Relaxed surfaces of HfTi3Nb2Mo2 (R3m)

Miller indices refer to the conventional cell with roughly a = 4.6 Å, c = 22.9 Å. A slab's termination, or an adsorbate's site, needn't be the most stable one. Unless it was free, the lattice is the bulk crystal's, which may come from another functional.

A (11-20) slab (5 Hf, 10 Mo, 10 Nb and 15 Ti atoms), relaxed in r2SCAN:
40
Lattice="7.9222 0 0 2.6407 7.6428 0 0 0 24.1478" pbc="T T F"
Hf 7.893 0.045 7.494
Nb 7.903 5.873 7.528
Nb 5.302 6.326 7.493
Ti 2.699 1.663 7.61
Ti 7.86 3.042 7.625
Mo 5.277 1.066 7.652
Mo 5.293 3.637 7.689
Ti 2.699 4.583 7.697
Mo 1.312 1.001 9.723
Nb 9.222 6.502 9.734
Ti 6.619 1.761 9.779
Ti 3.97 2.91 9.804
Mo 1.319 3.677 9.756
Ti 6.6 4.639 9.777
Nb 3.97 5.722 9.756
Hf 6.58 7.602 9.786
Hf 7.916 0.008 12.074
Mo 5.259 1.074 12.074
Ti 2.631 1.702 12.074
Ti 7.935 3.021 12.074
Mo 5.29 3.619 12.074
Ti 2.639 4.603 12.074
Nb 7.926 5.814 12.074
Nb 5.266 6.365 12.074
Ti 3.97 2.91 14.344
Mo 1.312 1.001 14.425
Ti 6.619 1.761 14.369
Mo 1.319 3.677 14.391
Ti 6.6 4.639 14.371
Nb 3.97 5.722 14.391
Nb 9.222 6.502 14.414
Hf 6.58 7.602 14.362
Mo 5.277 1.066 16.496
Ti 2.699 1.663 16.538
Ti 7.86 3.042 16.523
Mo 5.293 3.637 16.458
Ti 2.699 4.583 16.45
Nb 7.903 5.873 16.62
Hf 7.893 0.045 16.654
Nb 5.302 6.326 16.655

A (01-18) slab (5 Hf, 10 Mo, 10 Nb and 15 Ti atoms), relaxed in r2SCAN with the first 8 atoms held:
40
Lattice="4.5739 0 0 0 13.0379 0 0 0 24.6096" pbc="T T F"
Nb 0 1.821 12.144
Ti 2.287 6.769 12.226
Mo 2.287 10.027 12.224
Ti 0 11.665 12.235
Nb 2.287 0.365 12.384
Hf 2.287 3.612 12.367
Mo 0 5.298 12.445
Ti 0 8.573 12.466
Nb 0 8.315 7.628
Ti 2.287 0.149 7.688
Ti 0 5.017 7.727
Hf 2.287 10.09 7.677
Nb 2.287 6.896 7.809
Ti 0 1.969 7.876
Mo 2.287 3.434 7.85
Mo 0 11.768 7.937
Nb 2.287 5.078 9.841
Mo 0 0.224 9.916
Ti 2.287 1.835 9.885
Ti 0 9.984 9.879
Nb 0 3.575 10.064
Hf 0 6.837 10.053
Mo 2.287 8.539 10.081
Ti 2.287 11.737 10.083
Nb 2.287 11.624 14.483
Ti 0 3.586 14.575
Mo 0 6.805 14.568
Ti 2.287 8.44 14.594
Hf 0 0.401 14.672
Mo 2.287 2.056 14.733
Nb 0 10.163 14.749
Ti 2.287 5.345 14.76
Ti 2.287 0.275 16.74
Mo 2.287 3.611 16.683
Ti 0 5.217 16.787
Nb 0 8.307 16.791
Mo 0 11.802 16.812
Nb 2.287 6.914 16.938
Ti 0 2.197 16.991
Hf 2.287 10.181 17.032

A (10-17) slab (5 Hf, 10 Mo, 10 Nb and 15 Ti atoms), relaxed in r2SCAN with the first 14 atoms held:
40
Lattice="4.5739 0 0 -2.2869 11.9932 0 0 0 27.0957" pbc="T T F"
Ti 0 10.845 11.372
Nb 0 3.667 11.765
Mo 2.287 8.593 12.023
Mo 2.287 1.305 12.548
Nb 0 6.122 12.94
Ti 2.287 11.065 13.178
Ti 2.287 3.958 13.484
Hf 0 8.941 13.674
Ti 0 1.904 13.896
Nb 2.287 6.719 14.289
Mo 0 11.646 14.547
Mo 0 4.358 15.073
Nb 2.287 9.174 15.464
Ti 2.287 2.124 15.702
Mo 0 7.156 7.803
Nb 2.287 11.733 7.97
Ti 2.287 5.094 8.255
Ti 0 9.825 8.53
Hf 0 2.718 8.602
Ti 2.287 7.829 8.883
Nb 2.287 0.595 9.167
Mo 0 5.485 9.541
Mo 2.287 10.302 10.011
Nb 2.287 3.131 10.31
Ti 0 8.057 10.591
Ti 0 0.92 10.884
Hf 2.287 5.913 11.192
Ti 0 6.964 15.975
Hf 2.287 11.981 16.231
Ti 2.287 4.882 16.523
Nb 0 9.695 16.902
Mo 0 2.65 17.132
Mo 2.287 7.407 17.537
Nb 2.287 0.255 18.047
Ti 0 5.136 18.198
Ti 2.287 10.111 18.422
Hf 2.287 3.097 18.789
Ti 0 7.804 18.873
Nb 0 1.039 19.167
Mo 2.287 5.873 19.339

A (0001) slab (2 Hf, 4 Mo, 4 Nb and 6 Ti atoms), relaxed in r2SCAN with the first 6 atoms held:
16
Lattice="4.5739 0 0 -2.2869 3.9611 0 0 0 29.0548" pbc="T T F"
Ti 0 2.641 12.114
Nb 0 0 13.253
Nb 2.287 1.32 13.912
Hf 0 2.641 15.143
Mo 0 0 16.194
Ti 2.287 1.32 16.879
Hf 0 0 7.558
Mo 2.287 1.32 8.664
Ti 0 2.641 9.196
Ti 0 0 10.41
Mo 2.287 1.32 11.156
Ti 0 2.641 18.056
Mo 0 0 18.766
Ti 2.287 1.32 19.799
Nb 0 2.641 20.768
Nb 0 0 21.335
